Relaxed point defects in Ba6Si2Ge4Cu3Li7MgS24 (P1)

Each is one defect in a periodic cell, named by the atoms that it adds and removes. Nearby atoms may have rearranged, and its site needn't be the most stable one. Unless it was free, the lattice is the bulk crystal's, which may come from another functional.

P in place of one S atom (Ba12Cu6Ge8Li14Mg2PS47Si4, atomic moments summing to 0.6 μB), loosely relaxed in r2SCAN:
94
Lattice="12.6068 -0.0386 -0.0347 -6.299 -10.9417 0.0444 -0.0388 -0.0085 -15.7344" pbc="T T T"
Ba 1.347 -8.611 -15.633
Ba -1.805 -3.134 -15.624
S -1.781 -8.403 -14.766
S 4.512 -8.319 -14.821
S 7.641 -2.947 -14.823
S 1.344 -2.808 -14.833
Cu 7.082 -5.224 -14.436
Cu -2.473 -10.583 -14.327
Li 3.94 -10.596 -14.258
Li 0.801 -5.098 -14.264
S -4.527 -10.483 -13.156
S 4.916 -5.046 -13.208
S 1.769 -10.541 -13.087
Ge 3.996 -7.074 -13.059
Ge -2.326 -7.028 -13.051
P 8.034 -6.721 -13.114
S -1.329 -5.019 -13.072
Ge 0.842 -1.575 -13.063
Ge 7.128 -1.611 -13.087
S 4.908 -1.29 -13.109
S 11.247 -1.364 -12.963
S 1.796 -6.834 -12.936
Li 7.01 -8.731 -11.9
Li 3.871 -3.249 -11.946
Li 0.729 -8.764 -11.802
Li 10.185 -3.321 -11.843
S 1.663 -2.575 -11.261
S 7.925 -2.602 -11.263
S 4.785 -8.081 -11.243
S -1.491 -8.039 -11.224
Ba -2.784 -10.915 -10.508
Ba 6.606 -5.486 -10.506
Ba 0.355 -5.507 -10.387
Ba 9.792 -0.057 -10.415
S 4.77 -2.964 -9.588
S -4.672 -8.413 -9.539
S -1.515 -2.958 -9.455
S 1.644 -8.457 -9.447
Li 3.926 -7.762 -8.956
Li -2.417 -7.688 -8.986
Li 0.779 -2.264 -8.977
Li 7.014 -2.241 -9.001
S -1.24 -9.635 -7.861
S 1.922 -4.18 -7.85
S 8.21 -4.185 -7.906
S 5.082 -9.677 -7.847
Si 7.191 -9.406 -7.841
Si 4.028 -3.912 -7.848
Si 0.914 -9.439 -7.72
S 4.912 -5.889 -7.702
Si -2.241 -3.947 -7.727
S 8.026 -0.463 -7.677
S 1.769 -0.401 -7.722
S -1.426 -5.91 -7.64
Mg 7.164 -5.942 -6.594
Li 10.291 -0.491 -6.566
Mg 4.004 -0.445 -6.597
Li 0.838 -5.941 -6.529
S 7.707 -8.261 -6.133
S 4.558 -2.765 -6.147
S 10.793 -2.821 -6.051
S 1.344 -8.271 -6.011
Ba 4.575 -7.942 -5.022
Ba -1.809 -7.846 -5.01
Ba 1.421 -2.447 -5.028
Ba 7.643 -2.392 -5.049
S -2.997 -10.764 -4.307
S 3.241 -10.802 -4.272
S 0.088 -5.313 -4.281
S 6.464 -5.314 -4.348
Li 1.547 -9.169 -3.662
Li -1.604 -3.683 -3.665
S 2.73 -7.27 -2.508
S -3.483 -7.184 -2.467
Ge 1.357 -5.49 -2.461
Ge 7.74 -5.506 -2.525
S -0.429 -1.784 -2.512
S 5.959 -1.748 -2.512
Ge 4.578 -0.026 -2.525
Ge 10.81 -0.042 -2.499
S 5.764 -9.167 -2.402
S -0.517 -9.091 -2.381
S 2.613 -3.677 -2.407
S 8.94 -3.631 -2.412
Cu 4.692 -7.437 -1.267
Cu 1.542 -1.937 -1.295
Cu -1.6 -7.381 -1.169
Cu 7.851 -1.896 -1.239
S 6.257 -5.729 -0.847
S 3.13 -0.261 -0.829
S 9.423 -0.294 -0.768
S -0.03 -5.744 -0.733
Ba -4.883 -8.586 -0.04
Ba 4.548 -3.094 -0.043
